Relaxed point defects in ZnBeSe2 (Pmn21)

Each is one defect in a periodic cell, named by the atoms that it adds and removes. Nearby atoms may have rearranged, and its site needn't be the most stable one. Unless it was free, the lattice is the bulk crystal's, which may come from another functional.

Zn in place of one Se atom (Be16Se31Zn17, charge +2), loosely relaxed in r2SCAN:
64
Lattice="-7.6058 0 6.2862 7.6058 0 6.2862 0 13.2827 0" pbc="T T T"
Se -1.888 10.429 2.141
Se 1.885 10.435 2.141
Se 0 7.009 2.179
Zn -0.005 0.881 2.386
Se -1.919 3.926 2.373
Se 1.921 3.927 2.373
Be -1.908 6.111 3.044
Be 1.91 6.11 3.042
Zn 0.001 9.257 3.116
Zn -2.161 12.534 3.144
Zn 2.118 12.556 3.126
Be 0.001 3.342 3.231
Se -3.793 2.796 5.327
Se 0.001 2.793 5.307
Se 3.796 2.797 5.327
Se -5.704 6.276 5.321
Se -1.898 6.271 5.323
Se 1.9 6.272 5.322
Se 5.707 6.277 5.322
Se -3.796 9.359 5.517
Se 0.001 9.36 5.538
Se 3.797 9.36 5.517
Se -5.661 12.497 5.5
Se -1.882 12.515 5.49
Se 1.884 12.515 5.482
Se 5.665 12.5 5.5
Zn 0.003 0.537 6.235
Zn -3.781 0.554 6.214
Zn 3.782 0.554 6.21
Zn -5.684 4.02 6.201
Zn -1.911 4.015 6.241
Zn 1.913 4.016 6.241
Zn 5.687 4.02 6.201
Be -3.8 7.211 6.172
Be 0.001 7.209 6.185
Be 3.801 7.211 6.172
Be -5.705 10.367 6.199
Be -1.897 10.382 6.23
Be 1.898 10.382 6.227
Be 5.705 10.369 6.197
Se -3.79 7.004 8.458
Se 0 7.004 8.465
Se 3.791 7.001 8.459
Se -1.907 10.497 8.454
Se 1.905 10.497 8.451
Se -3.848 0.788 8.62
Se -0.002 0.765 8.635
Se 3.842 0.789 8.617
Se -1.894 3.904 8.684
Se 1.894 3.901 8.684
Be -1.893 6.069 9.323
Be 1.893 6.067 9.322
Be -3.794 2.889 9.405
Be 0.001 2.871 9.381
Be 3.795 2.888 9.406
Zn -3.782 9.264 9.364
Zn -0.001 9.282 9.352
Zn 3.779 9.264 9.364
Zn -1.913 12.736 9.357
Zn 1.909 12.737 9.357
Se 0.002 2.795 11.648
Se 0 9.359 11.795
Zn 0.002 0.486 12.216
Be 0.002 7.214 12.456

Zn in place of one Se atom (Be16Se31Zn17, charge +4), loosely relaxed in r2SCAN:
64
Lattice="-7.6058 0 6.2862 7.6058 0 6.2862 0 13.2827 0" pbc="T T T"
Se 1.897 10.415 2.132
Se 0.026 7.006 2.205
Se -1.861 10.388 2.164
Se -1.886 3.895 2.393
Se 1.951 3.931 2.446
Be 1.943 6.115 3.078
Be -1.884 6.184 3.078
Be -3.825 2.923 3.198
Zn 0.037 9.25 3.161
Zn 2.299 12.456 3.158
Be 0.051 3.398 3.314
Zn -2.248 12.39 3.262
Se -1.887 6.258 5.344
Se 5.725 6.418 5.304
Se -3.807 2.803 5.381
Se 0.011 2.82 5.367
Se 3.778 2.802 5.407
Se -5.706 6.287 5.356
Se 1.927 6.281 5.359
Se -5.544 12.461 5.43
Se -3.768 9.337 5.538
Se 3.805 9.391 5.525
Se 1.757 12.443 5.455
Se 5.643 12.526 5.509
Se 0 9.341 5.568
Se -1.908 12.497 5.563
Zn 3.571 0.426 6.144
Zn -0.048 0.564 6.211
Zn 5.642 4.29 6.2
Be -3.786 7.202 6.199
Be 0.013 7.202 6.207
Be 3.793 7.258 6.206
Be -5.664 10.337 6.197
Be 1.895 10.327 6.249
Be 5.717 10.352 6.236
Zn -3.766 0.582 6.267
Zn -1.914 4.022 6.29
Zn -5.637 4.076 6.303
Be -1.887 10.356 6.281
Zn 1.856 4.075 6.355
Zn 5.668 1.799 6.878
Se -3.777 7 8.475
Se 0.021 6.999 8.48
Se 3.806 6.969 8.477
Se 1.941 10.431 8.453
Se -1.887 10.48 8.493
Se 4.008 0.827 8.583
Se -3.829 0.809 8.662
Se 0.057 0.767 8.65
Se -1.891 3.911 8.74
Se 1.892 3.897 8.778
Be -1.877 6.098 9.309
Zn 1.926 12.649 9.287
Zn -1.896 12.734 9.298
Be -3.762 2.896 9.441
Be -0.023 2.872 9.399
Be 1.897 6.077 9.368
Zn 3.816 9.214 9.396
Zn -3.778 9.257 9.371
Zn 0.009 9.264 9.379
Zn 0.109 0.372 11.833
Se -0.013 2.779 11.764
Se 0.022 9.396 11.814
Be 0.045 7.266 12.502

Zn in place of one Se atom (Be16Se31Zn17, charge -2), relaxed in r2SCAN:
64
Lattice="-7.6058 0 6.2862 7.6058 0 6.2862 0 13.2827 0" pbc="T T T"
Se 1.907 10.413 2.096
Zn -0.088 1.289 2.154
Se -0.039 7.028 2.172
Se -1.947 10.519 2.151
Se 1.861 4.007 2.414
Se -1.996 4.069 2.408
Zn 1.128 12.621 2.826
Be 1.896 6.113 3.025
Be -1.984 6.157 3.026
Zn -0.048 9.32 3.01
Be 3.694 2.837 3.101
Be -0.121 3.123 3.18
Zn -1.314 12.747 3.277
Se -3.845 2.778 5.339
Se 3.779 2.779 5.34
Se -5.725 6.256 5.329
Se -1.92 6.263 5.332
Se 1.884 6.288 5.326
Se 5.675 6.258 5.325
Se -5.575 12.386 5.286
Se -0.023 2.838 5.372
Se 1.939 12.531 5.415
Se 5.776 12.515 5.434
Se -3.779 9.324 5.498
Se -0.019 9.38 5.488
Se 3.794 9.379 5.512
Se -1.939 12.53 5.63
Zn 0.045 0.506 6.209
Zn -5.794 3.947 6.237
Zn 5.72 3.945 6.23
Zn 1.888 3.994 6.246
Be -3.812 7.204 6.167
Be -0.019 7.24 6.166
Be 3.781 7.241 6.167
Be -5.672 10.354 6.161
Be 5.692 10.441 6.206
Be 1.883 10.462 6.183
Zn -3.894 0.521 6.306
Zn 3.862 0.479 6.253
Zn -1.94 3.966 6.255
Be -1.909 10.42 6.252
Zn -7.356 0.26 6.409
Se 1.863 10.528 8.398
Se -3.812 7.041 8.463
Se -0.031 7.016 8.467
Se 3.735 7.076 8.46
Se -1.915 10.518 8.466
Se -0.007 0.782 8.623
Se -4.117 0.719 8.687
Se 4.095 0.756 8.654
Se -1.972 3.895 8.692
Se 1.899 3.913 8.687
Zn 2.044 12.843 9.209
Be -1.944 6.047 9.321
Be 1.878 6.062 9.322
Zn 3.769 9.364 9.33
Zn -2.047 12.839 9.334
Be -0.029 2.898 9.373
Be 3.82 2.855 9.381
Zn -3.798 9.325 9.364
Zn -0.015 9.326 9.351
Se -0.03 2.754 11.564
Se -0.011 9.348 11.788
Be -0.026 7.214 12.451

Zn in place of one Se atom (Be16Se31Zn17, charge -4), relaxed in r2SCAN:
64
Lattice="-7.6058 0 6.2862 7.6058 0 6.2862 0 13.2827 0" pbc="T T T"
Zn 0.007 6.426 2.063
Zn -0.013 8.679 2.057
Se -1.858 10.432 2.113
Se 1.842 10.432 2.115
Se 0 0.729 2.383
Se -2.009 3.71 2.588
Se 2.009 3.706 2.588
Be -1.897 5.942 3.061
Be 1.907 5.937 3.058
Zn -1.894 12.674 3.057
Zn 1.893 12.67 3.06
Be -0.002 2.832 3.218
Be 3.867 2.749 3.26
Be -3.87 2.753 3.257
Se -5.646 6.459 5.114
Se 5.645 6.455 5.114
Se -1.93 6.249 5.341
Se 1.929 6.251 5.341
Se -3.982 2.842 5.445
Se 0 2.792 5.431
Se 3.986 2.839 5.446
Se -0.004 9.359 5.421
Se -3.769 9.416 5.472
Se 3.762 9.414 5.469
Se -1.896 12.528 5.488
Se 1.895 12.524 5.49
Se -5.712 12.586 5.52
Se 5.71 12.585 5.519
Be -3.798 7.234 6.113
Be -0.002 7.239 6.088
Be 3.797 7.234 6.115
Zn -3.778 0.618 6.23
Zn 3.775 0.616 6.228
Zn -2.012 3.951 6.229
Zn 2.015 3.952 6.224
Be -1.833 10.388 6.176
Be 1.826 10.385 6.176
Be -5.687 10.468 6.184
Be 5.678 10.468 6.182
Zn 0 0.539 6.268
Zn -6.361 4.917 6.87
Zn 6.384 4.917 6.868
Se -3.803 6.961 8.39
Se -0.002 6.983 8.374
Se 3.803 6.962 8.39
Se -1.937 10.451 8.417
Se 1.923 10.451 8.42
Se -3.766 0.672 8.675
Se 3.763 0.672 8.672
Se -0.001 0.759 8.695
Se -1.903 3.869 8.696
Se 1.906 3.873 8.692
Be -1.927 6.063 9.204
Be 1.927 6.066 9.205
Zn -0.008 9.254 9.243
Zn -3.875 9.217 9.301
Zn 3.859 9.215 9.305
Zn -1.877 12.674 9.396
Zn 1.877 12.674 9.396
Be 0.001 2.923 9.503
Se 0.003 2.954 11.693
Se -0.005 9.512 11.653
Zn -0.001 0.725 12.512
Be -0.008 7.362 12.45

Zn in place of one Se atom (Be16Se31Zn17, charge +3, atomic moments summing to 0.6 μB), relaxed in r2SCAN:
64
Lattice="-7.6058 0 6.2862 7.6058 0 6.2862 0 13.2827 0" pbc="T T T"
Zn -1.347 1.457 1.757
Se -1.877 10.404 2.133
Se 1.888 10.414 2.139
Se 0.018 7.017 2.184
Se -1.913 3.905 2.341
Se 1.936 3.95 2.376
Be 1.934 6.119 3.053
Be -1.878 6.243 3.09
Zn 0.019 9.26 3.148
Be 0.051 3.371 3.247
Zn -2.236 12.438 3.192
Zn 2.291 12.463 3.173
Se -3.793 2.805 5.337
Se 0.004 2.814 5.303
Se 3.795 2.798 5.334
Se -5.7 6.284 5.329
Se -1.891 6.284 5.332
Se 1.913 6.279 5.331
Se 5.717 6.317 5.311
Se -3.789 9.37 5.53
Se 3.799 9.364 5.517
Se -5.693 12.514 5.511
Se -1.91 12.515 5.503
Se 1.858 12.487 5.483
Se 5.664 12.501 5.478
Se 0 9.364 5.558
Zn 3.742 0.524 6.135
Zn 5.694 4.069 6.119
Zn -0.008 0.55 6.166
Zn -3.804 0.56 6.216
Zn -5.683 4.033 6.213
Zn -1.905 4.019 6.247
Zn 1.912 4.025 6.243
Be -3.802 7.222 6.181
Be 0.016 7.214 6.195
Be 3.81 7.217 6.171
Be -5.703 10.371 6.199
Be 1.905 10.369 6.239
Be 5.705 10.37 6.187
Be -1.894 10.384 6.254
Se -3.781 7.01 8.456
Se 0.007 7.007 8.467
Se 3.81 6.986 8.462
Se -1.896 10.511 8.474
Se 1.923 10.462 8.461
Se -3.852 0.808 8.617
Se 0.021 0.785 8.585
Se 3.832 0.798 8.595
Se -1.894 3.912 8.687
Se 1.886 3.925 8.691
Be -1.885 6.08 9.314
Be 1.893 6.086 9.342
Zn -1.899 12.78 9.315
Be -3.791 2.902 9.409
Be -0.002 2.878 9.364
Be 3.743 2.921 9.438
Zn 3.801 9.25 9.39
Zn -3.774 9.263 9.363
Zn -0.003 9.273 9.365
Zn 1.797 12.661 9.385
Se 0.01 2.798 11.64
Se 0.003 9.37 11.801
Zn -0.006 0.491 12.335
Be 0.013 7.231 12.459

Zn in place of one Se atom (Be16Se31Zn17, charge -1, atomic moments summing to 0.6 μB), relaxed in r2SCAN:
64
Lattice="-7.6058 0 6.2862 7.6058 0 6.2862 0 13.2827 0" pbc="T T T"
Se -1.939 10.447 2.145
Se 1.89 10.45 2.147
Zn -0.041 1.159 2.169
Se -0.017 6.995 2.159
Se -1.949 4.01 2.38
Se 1.917 4.009 2.38
Be -1.953 6.121 3.019
Be 1.919 6.119 3.017
Zn -0.024 9.266 3.028
Be 3.733 2.826 3.085
Be -0.014 3.135 3.097
Zn -1.301 12.58 3.188
Zn 1.232 12.581 3.188
Se -3.823 2.779 5.326
Se -0.012 2.799 5.303
Se 3.799 2.782 5.325
Se -5.713 6.278 5.307
Se -1.92 6.285 5.315
Se 1.886 6.282 5.315
Se 5.68 6.28 5.307
Se -5.731 12.504 5.422
Se 5.693 12.498 5.419
Se -3.819 9.377 5.517
Se -0.019 9.383 5.502
Se 3.778 9.377 5.52
Se -1.96 12.529 5.563
Se 1.925 12.528 5.554
Zn -0.015 0.505 6.25
Zn -5.731 3.988 6.211
Zn -1.913 3.985 6.208
Zn 1.889 3.983 6.21
Zn 5.707 3.992 6.211
Be -3.817 7.236 6.163
Be -0.016 7.237 6.163
Be 3.78 7.235 6.161
Be -5.724 10.417 6.206
Be -1.918 10.428 6.245
Be 1.878 10.429 6.246
Be 5.686 10.412 6.204
Zn -3.895 0.527 6.296
Zn 3.861 0.529 6.285
Se -3.796 7.05 8.455
Se -0.018 7.014 8.459
Se 3.758 7.043 8.454
Se -1.918 10.521 8.46
Se 1.873 10.522 8.461
Se -0.021 0.777 8.648
Se -1.953 3.892 8.649
Se -4.138 0.715 8.688
Se 4.099 0.711 8.682
Se 1.923 3.89 8.651
Be -0.017 2.905 9.316
Be -1.927 6.049 9.303
Be 1.89 6.046 9.302
Zn -2.068 12.825 9.312
Zn 2.025 12.825 9.314
Be 3.845 2.825 9.373
Zn -3.806 9.328 9.365
Zn -0.023 9.316 9.358
Zn 3.758 9.321 9.36
Se -0.012 2.855 11.517
Se -0.017 9.361 11.796
Be -0.017 7.219 12.441
Zn -0.023 0.552 12.464

Zn in place of one Se atom (Be16Se31Zn17, charge -3, atomic moments summing to 0.5 μB), relaxed in r2SCAN:
64
Lattice="-7.6058 0 6.2862 7.6058 0 6.2862 0 13.2827 0" pbc="T T T"
Zn 0.127 0.178 0.189
Se -1.946 10.501 2.141
Se 1.908 10.458 2.116
Zn -0.136 1.296 2.155
Se -0.029 7.041 2.173
Se 1.888 4.033 2.413
Se -1.966 4.065 2.415
Zn 1.177 12.758 2.87
Be 1.911 6.129 3.02
Be -1.974 6.152 3.024
Zn -0.03 9.341 3.016
Be 3.712 2.841 3.096
Be -0.057 3.116 3.171
Zn -1.324 12.79 3.168
Se -3.831 2.766 5.341
Se 3.794 2.768 5.34
Se 5.677 6.246 5.333
Se -5.718 6.253 5.332
Se -1.917 6.266 5.331
Se 1.887 6.273 5.329
Se -5.625 12.395 5.305
Se -0.012 2.828 5.363
Se 5.715 12.461 5.377
Se -3.788 9.329 5.506
Se -0.018 9.377 5.497
Se 3.779 9.356 5.518
Se 1.952 12.517 5.452
Se -1.948 12.516 5.577
Zn 0.036 0.485 6.188
Zn -5.781 3.93 6.236
Zn 5.745 3.915 6.242
Zn -1.925 3.956 6.249
Zn 1.897 3.966 6.248
Be -3.809 7.213 6.17
Be -0.015 7.24 6.165
Be 3.779 7.229 6.17
Be -5.679 10.373 6.181
Be -1.913 10.43 6.244
Be 5.674 10.419 6.199
Be 1.886 10.462 6.21
Zn -3.893 0.484 6.307
Zn 3.866 0.463 6.28
Se 1.855 10.519 8.419
Se -0.024 7.017 8.467
Se -3.796 7.052 8.465
Se 3.738 7.074 8.464
Se -1.916 10.51 8.453
Se -0.027 0.801 8.603
Se -4.074 0.737 8.682
Se 4.027 0.754 8.666
Se -1.964 3.916 8.687
Se 1.908 3.92 8.687
Zn 1.993 12.867 9.217
Be -1.934 6.052 9.325
Be 1.885 6.057 9.323
Zn 3.77 9.369 9.336
Zn -2.04 12.863 9.286
Be -0.026 2.907 9.372
Be 3.833 2.853 9.379
Zn -3.812 9.34 9.361
Zn -0.023 9.327 9.357
Se -0.012 2.747 11.557
Se -0.012 9.34 11.797
Be -0.023 7.211 12.453

Be in place of one Se atom (Be17Se31Zn16, charge +2), relaxed in r2SCAN:
64
Lattice="-7.6058 0 6.2862 7.6058 0 6.2862 0 13.2827 0" pbc="T T T"
Se -0.002 7.005 2.132
Se -1.885 10.504 2.146
Se 1.88 10.506 2.146
Se -1.921 3.947 2.34
Se 1.918 3.949 2.339
Zn -1.365 12.802 2.763
Zn 1.362 12.803 2.764
Be -1.912 6.115 2.999
Be 1.91 6.115 2.999
Zn -0.002 9.263 3.019
Be -0.001 3.351 3.16
Be -0.003 0.412 4.433
Se 0.001 2.597 5.196
Se -3.819 2.807 5.278
Se 3.823 2.808 5.277
Se -1.882 6.237 5.294
Se 1.881 6.239 5.293
Se -5.696 6.289 5.276
Se 5.7 6.291 5.275
Se -1.846 12.585 5.407
Se 1.847 12.585 5.405
Se -3.787 9.373 5.487
Se 0.001 9.351 5.477
Se 3.788 9.371 5.487
Se -5.613 12.488 5.513
Se 5.617 12.491 5.513
Be -3.788 7.214 6.143
Be 3.789 7.211 6.143
Zn -3.779 0.617 6.243
Zn 3.779 0.617 6.242
Zn -5.69 4.045 6.177
Zn -1.911 3.957 6.18
Zn 1.915 3.958 6.178
Zn 5.691 4.048 6.178
Be -0.001 7.201 6.157
Be -5.705 10.354 6.22
Be -1.872 10.385 6.168
Be 1.875 10.385 6.168
Be 5.704 10.355 6.219
Zn 0.001 0.115 6.739
Se -3.798 7.04 8.43
Se 0 7.023 8.436
Se 3.797 7.04 8.431
Se -1.902 10.535 8.399
Se 1.898 10.537 8.398
Se -4.046 0.738 8.632
Se 4.043 0.738 8.633
Se -1.906 3.889 8.626
Se 1.904 3.889 8.626
Se -0.004 0.746 8.918
Be -3.821 2.85 9.341
Be 3.818 2.849 9.342
Be -1.906 6.075 9.273
Be 1.905 6.075 9.273
Zn -3.79 9.323 9.328
Zn -0.001 9.317 9.32
Zn 3.785 9.325 9.329
Be 0 2.944 9.386
Zn -2.116 12.731 9.386
Zn 2.113 12.733 9.386
Se 0 2.819 11.642
Se -0.001 9.374 11.766
Zn 0.002 0.466 12.001
Be 0.001 7.225 12.413

Be in place of one Se atom (Be17Se31Zn16, charge +4), loosely relaxed in r2SCAN:
64
Lattice="-7.6058 0 6.2862 7.6058 0 6.2862 0 13.2827 0" pbc="T T T"
Be -0.06 2.86 1.278
Se -1.941 10.552 2.16
Se 1.934 10.573 2.165
Se -0.008 0.901 2.398
Se -1.836 3.975 2.374
Se 1.842 3.98 2.376
Zn -2.006 12.802 3.095
Zn 2.006 12.831 3.093
Be -2.332 5.961 3.237
Be 2.337 5.95 3.242
Zn -0.001 9.921 3.294
Be 0.017 2.947 3.447
Se -3.784 2.832 5.323
Se 3.778 2.823 5.318
Se -1.929 6.324 5.337
Se 1.929 6.315 5.341
Se -5.696 6.359 5.3
Se 5.689 6.36 5.3
Se -0.003 2.839 5.533
Se -5.65 12.563 5.502
Se -1.879 12.559 5.479
Se 1.894 12.563 5.475
Se 5.673 12.558 5.503
Se -3.799 9.434 5.559
Se 0.001 9.433 5.592
Se 3.795 9.437 5.556
Zn -5.627 4.102 6.12
Zn 5.614 4.1 6.096
Zn -3.757 0.566 6.234
Zn 3.779 0.558 6.234
Be -3.817 7.321 6.173
Be 0 7.286 6.151
Be 3.806 7.324 6.172
Be -5.679 10.467 6.223
Be 5.684 10.461 6.218
Zn 0.009 0.503 6.306
Zn -1.944 4.063 6.281
Zn 1.939 4.051 6.283
Be -1.917 10.477 6.266
Be 1.919 10.479 6.264
Se -3.795 7.103 8.459
Se -0.004 7.082 8.451
Se 3.787 7.102 8.463
Se -1.923 10.566 8.474
Se 1.915 10.572 8.474
Se 3.773 0.843 8.62
Se -3.766 0.852 8.62
Se 0 0.815 8.695
Se -1.916 3.997 8.71
Se 1.909 3.993 8.713
Be -0.006 2.935 9.193
Be 1.884 6.147 9.284
Be -1.893 6.15 9.284
Zn -0.002 9.411 9.321
Be -3.761 2.884 9.393
Be 3.739 2.868 9.404
Zn -3.792 9.388 9.424
Zn 3.776 9.391 9.429
Zn -1.904 12.797 9.391
Zn 1.906 12.802 9.392
Se 0.003 2.814 11.693
Be -0.002 7.367 11.807
Se 0.003 9.484 11.802
Zn 0.013 0.406 12.499

Be in place of one Se atom (Be17Se31Zn16, charge -2), relaxed in r2SCAN:
64
Lattice="-7.6058 0 6.2862 7.6058 0 6.2862 0 13.2827 0" pbc="T T T"
Se 1.903 10.401 2.118
Be -0.139 1.089 2.239
Se -0.024 7.002 2.175
Se -1.917 10.542 2.194
Se -1.977 4.023 2.393
Se 1.857 3.952 2.402
Zn 1.129 12.647 2.676
Be -1.959 6.116 3.025
Be 1.905 6.067 3.023
Zn -0.048 9.286 3.034
Be 3.713 2.819 3.088
Be -0.138 2.935 3.063
Zn -1.357 12.868 3.317
Se -3.818 2.755 5.329
Se -0.009 2.791 5.317
Se 3.799 2.766 5.33
Se -5.704 6.253 5.326
Se -1.9 6.25 5.332
Se 1.901 6.264 5.327
Se 5.693 6.253 5.322
Se -5.581 12.415 5.348
Se 1.938 12.512 5.367
Se -3.77 9.323 5.516
Se -0.003 9.365 5.511
Se 3.826 9.384 5.537
Se 5.86 12.558 5.512
Se -1.894 12.506 5.64
Zn 0.088 0.5 6.23
Zn 3.863 0.452 6.221
Zn -5.744 3.948 6.238
Zn -1.903 3.944 6.234
Zn 5.729 3.938 6.226
Zn 1.883 3.954 6.222
Be -3.794 7.196 6.173
Be 0.001 7.223 6.17
Be 3.798 7.234 6.171
Be -5.667 10.358 6.182
Be 1.901 10.46 6.188
Be 5.729 10.465 6.248
Zn -3.828 0.502 6.32
Be -1.893 10.402 6.273
Zn -7.245 0.436 6.532
Se 1.886 10.517 8.413
Se -3.801 7.028 8.472
Se -0.015 7.013 8.471
Se 3.76 7.062 8.465
Se -1.904 10.514 8.493
Se 4.052 0.74 8.64
Se 0.022 0.771 8.64
Se -4.048 0.697 8.7
Se -1.945 3.882 8.682
Se 1.905 3.904 8.677
Be -1.923 6.034 9.318
Be 1.894 6.052 9.318
Zn 3.802 9.352 9.34
Zn 2.042 12.817 9.264
Be 3.824 2.84 9.366
Be -0.006 2.881 9.382
Zn -3.788 9.315 9.387
Zn 0.003 9.318 9.363
Zn -1.991 12.837 9.401
Se 0.005 2.751 11.581
Se 0.006 9.342 11.805
Be -0.008 7.203 12.454

Be in place of one Se atom (Be17Se31Zn16, charge -4), relaxed in r2SCAN:
64
Lattice="-7.6058 0 6.2862 7.6058 0 6.2862 0 13.2827 0" pbc="T T T"
Be -0.001 6.436 1.878
Se -1.816 10.381 2.135
Se 1.812 10.384 2.135
Zn 0.008 8.477 2.192
Se -0.002 0.714 2.383
Se -1.981 3.718 2.581
Se 1.981 3.72 2.575
Be -1.754 5.981 2.995
Be 1.747 5.979 2.993
Zn -1.886 12.639 3.057
Zn 1.88 12.642 3.063
Be 0.002 2.811 3.211
Be -3.85 2.758 3.25
Be 3.847 2.758 3.251
Se -5.625 6.452 5.095
Se 5.623 6.456 5.096
Se -1.893 6.255 5.309
Se 1.89 6.253 5.308
Se -3.976 2.836 5.436
Se 0 2.783 5.429
Se 3.986 2.839 5.437
Se -0.002 9.362 5.434
Se -3.769 9.423 5.473
Se 3.768 9.425 5.471
Se -1.891 12.527 5.497
Se 1.892 12.526 5.5
Se -5.72 12.58 5.535
Se 5.721 12.582 5.535
Be -3.777 7.241 6.085
Be 0 7.247 6.109
Be 3.772 7.244 6.083
Zn -3.78 0.614 6.229
Zn 3.781 0.617 6.227
Zn 2.014 3.95 6.211
Zn -2.01 3.952 6.212
Be -1.833 10.392 6.186
Be 1.832 10.39 6.187
Be -5.699 10.454 6.205
Be 5.697 10.456 6.207
Zn 0 0.538 6.298
Zn -6.385 5.02 6.916
Zn 6.362 5.035 6.927
Se -3.822 6.964 8.362
Se -0.002 6.974 8.385
Se 3.819 6.967 8.361
Se -1.925 10.457 8.43
Se 1.919 10.455 8.432
Se -3.784 0.667 8.677
Se 3.78 0.668 8.674
Se -0.001 0.768 8.722
Se -1.91 3.868 8.685
Se 1.906 3.868 8.683
Be -1.951 6.053 9.192
Be 1.95 6.053 9.193
Zn -3.863 9.221 9.292
Zn -0.004 9.243 9.274
Zn 3.859 9.222 9.293
Zn -1.886 12.686 9.41
Zn 1.883 12.685 9.408
Be -0.001 2.943 9.526
Se -0.003 3.007 11.723
Se -0.002 9.482 11.682
Zn 0.001 0.76 12.514
Be -0.003 7.325 12.469

Be in place of one Se atom (Be17Se31Zn16, charge +3, atomic moments summing to 0.3 μB), loosely relaxed in r2SCAN:
64
Lattice="-7.6058 0 6.2862 7.6058 0 6.2862 0 13.2827 0" pbc="T T T"
Be -0.045 2.885 1.278
Se -1.858 10.523 2.184
Se 1.85 10.516 2.184
Se -0.008 0.914 2.387
Se -1.825 4.022 2.39
Se 1.824 4.024 2.397
Zn -0.008 9.269 3.129
Zn -1.973 12.78 3.081
Zn 1.962 12.773 3.076
Be -2.077 6.146 3.162
Be 2.1 6.127 3.175
Be 0.014 2.966 3.435
Se -3.771 2.836 5.325
Se 3.773 2.835 5.324
Se -5.695 6.363 5.324
Se 5.697 6.369 5.32
Se -1.908 6.344 5.351
Se 1.912 6.346 5.356
Se 0.003 2.852 5.529
Se -3.793 9.439 5.542
Se -0.001 9.422 5.547
Se 3.792 9.442 5.543
Se -5.66 12.556 5.506
Se -1.884 12.57 5.472
Se 1.885 12.57 5.469
Se 5.663 12.557 5.508
Zn -5.609 4.104 6.141
Zn 5.61 4.111 6.119
Zn -3.765 0.564 6.235
Zn 3.766 0.563 6.233
Be -3.798 7.328 6.19
Be -0.001 7.308 6.198
Be 3.8 7.331 6.194
Be -1.899 10.471 6.237
Be 1.897 10.472 6.237
Zn 0.001 0.518 6.293
Zn -1.938 4.09 6.275
Zn 1.942 4.091 6.279
Be -5.676 10.453 6.251
Be 5.676 10.454 6.252
Se -3.802 7.107 8.478
Se 0.001 7.088 8.473
Se 3.803 7.106 8.478
Se -1.921 10.57 8.459
Se 1.912 10.568 8.459
Se -3.797 0.837 8.628
Se 3.787 0.839 8.625
Se -0.004 0.826 8.69
Se -1.928 3.997 8.715
Se 1.923 3.995 8.717
Be -0.005 2.949 9.193
Be -1.895 6.156 9.299
Be 1.896 6.154 9.303
Zn -0.005 9.405 9.329
Be -3.789 2.89 9.393
Be 3.781 2.887 9.396
Zn -3.814 9.408 9.394
Zn 3.809 9.408 9.392
Zn -1.911 12.799 9.388
Zn 1.905 12.798 9.386
Se 0.004 2.824 11.694
Se 0 9.489 11.8
Be 0.003 7.366 11.982
Zn 0.002 0.416 12.492

Be in place of one Se atom (Be17Se31Zn16, charge -1, atomic moments summing to 0.6 μB), relaxed in r2SCAN:
64
Lattice="-7.6058 0 6.2862 7.6058 0 6.2862 0 13.2827 0" pbc="T T T"
Zn 0.096 0.661 0.197
Se 0.011 6.989 2.158
Se -1.919 10.413 2.174
Se 1.877 10.518 2.164
Be -0.432 0.966 2.281
Se 1.911 3.93 2.355
Se -1.909 3.984 2.359
Be -0.015 2.971 3.026
Be -1.913 6.1 3.019
Be 1.917 6.056 3.011
Zn 0.017 9.257 3.05
Zn 1.179 12.759 3.031
Zn -1.372 12.508 3.296
Se -3.791 2.762 5.307
Se 0.017 2.755 5.27
Se 3.824 2.767 5.311
Se -5.688 6.269 5.302
Se -1.901 6.265 5.318
Se 1.905 6.264 5.309
Se 5.701 6.277 5.303
Se -3.808 9.372 5.536
Se 0.003 9.371 5.524
Se 3.798 9.379 5.529
Se -5.728 12.538 5.452
Se 1.93 12.534 5.465
Se 5.807 12.528 5.475
Se -1.937 12.493 5.635
Zn 3.891 0.485 6.229
Zn -5.701 3.977 6.185
Zn -1.875 3.954 6.191
Zn 1.908 3.96 6.186
Zn 5.731 3.978 6.185
Be -3.803 7.226 6.169
Be 0.006 7.22 6.162
Be 3.802 7.229 6.16
Be -5.71 10.438 6.224
Be 1.899 10.447 6.23
Be 5.711 10.439 6.214
Zn -3.868 0.52 6.305
Zn 0.026 0.491 6.263
Be -1.904 10.392 6.288
Se -3.8 7.036 8.464
Se 0.011 7.007 8.458
Se 3.788 7.023 8.457
Se -1.9 10.485 8.499
Se 1.9 10.534 8.459
Se -1.919 3.886 8.639
Se 1.945 3.875 8.636
Se -4.065 0.696 8.697
Se 4.179 0.718 8.652
Se 0.032 0.759 8.655
Be 0.016 2.884 9.329
Be -1.906 6.048 9.297
Be 1.916 6.03 9.296
Zn 2.072 12.824 9.349
Be -3.841 2.807 9.357
Be 3.879 2.829 9.356
Zn -3.827 9.332 9.372
Zn 0.013 9.305 9.372
Zn 3.764 9.297 9.375
Zn -2.005 12.794 9.373
Se 0.018 2.835 11.527
Se 0.007 9.362 11.811
Be 0.007 7.215 12.437
